Relaxed surfaces of PtGa (Pnma)

Miller indices refer to the conventional cell with roughly a = 5.5 Å, b = 3.7 Å, c = 6.6 Å. A slab's termination, or an adsorbate's site, needn't be the most stable one. Unless it was free, the lattice is the bulk crystal's, which may come from another functional.

A (011) slab (16 Ga and 16 Pt atoms), relaxed in r2SCAN:
32
Lattice="5.4976 0 0 0 7.4733 0 0 0 26.1446" pbc="T T F"
Ga 3.891 0.995 7.495
Ga 4.356 4.731 7.495
Pt 0.051 2.699 8.197
Pt 2.697 6.436 8.197
Pt 2.749 3.019 8.276
Pt 5.497 6.755 8.276
Ga 1.568 0.989 9.265
Ga 1.181 4.726 9.265
Ga 4.251 2.829 10.349
Ga 3.996 6.566 10.349
Pt 0.037 0.868 11.391
Pt 2.712 4.605 11.391
Pt 2.793 1.045 11.504
Pt 5.454 4.781 11.504
Ga 1.231 2.821 12.529
Ga 1.518 6.558 12.529
Ga 4.266 0.864 13.615
Ga 3.98 4.601 13.615
Pt 2.705 2.641 14.64
Pt 0.044 6.377 14.64
Pt 5.461 2.817 14.754
Pt 2.786 6.554 14.754
Ga 1.247 0.856 15.795
Ga 1.502 4.593 15.795
Ga 3.929 2.696 16.88
Ga 4.317 6.433 16.88
Pt 2.748 0.667 17.869
Pt 5.446 0.986 17.948
Pt 0.001 4.404 17.869
Pt 2.8 4.723 17.948
Ga 1.607 2.691 18.65
Ga 1.142 6.428 18.65

A (013) slab (24 Ga and 24 Pt atoms), relaxed in r2SCAN with the first 16 atoms held:
48
Lattice="5.4976 0 0 0 13.003 0 0 0 23.7821" pbc="T T F"
Pt 2.714 6.424 10.847
Pt 0.035 12.925 10.847
Ga 4.29 2.15 10.952
Ga 1.208 4.322 10.962
Ga 3.956 8.651 10.952
Ga 1.541 10.824 10.962
Pt 2.784 0.048 11.067
Pt 5.463 6.55 11.067
Pt 2.714 3.158 12.715
Pt 0.035 9.66 12.715
Ga 1.208 1.057 12.83
Ga 3.956 5.386 12.82
Ga 1.541 7.558 12.83
Ga 4.29 11.887 12.82
Pt 5.463 3.285 12.936
Pt 2.784 9.786 12.936
Pt 0.03 6.474 7.164
Pt 2.719 12.976 7.164
Pt 5.468 0.059 7.261
Pt 2.779 6.56 7.261
Ga 4.018 2.045 7.387
Ga 1.491 4.49 7.405
Ga 4.229 8.547 7.387
Ga 1.258 10.991 7.405
Ga 1.471 1.049 9.034
Pt 0.033 3.215 8.99
Ga 4.228 5.454 9.021
Ga 1.278 7.551 9.034
Pt 2.716 9.717 8.99
Ga 4.018 11.956 9.021
Pt 2.78 3.283 9.177
Pt 5.467 9.785 9.177
Pt 0.031 6.425 14.605
Pt 2.718 12.926 14.605
Ga 4.027 2.158 14.748
Ga 4.22 8.659 14.748
Ga 1.48 4.254 14.761
Pt 2.781 6.493 14.792
Ga 1.269 10.755 14.761
Pt 5.465 12.994 14.792
Ga 1.48 1.161 16.395
Ga 4.24 5.218 16.377
Ga 1.269 7.663 16.395
Ga 4.007 11.72 16.377
Pt 0.03 3.148 16.521
Pt 2.719 9.65 16.521
Pt 2.779 3.234 16.618
Pt 5.468 9.735 16.618
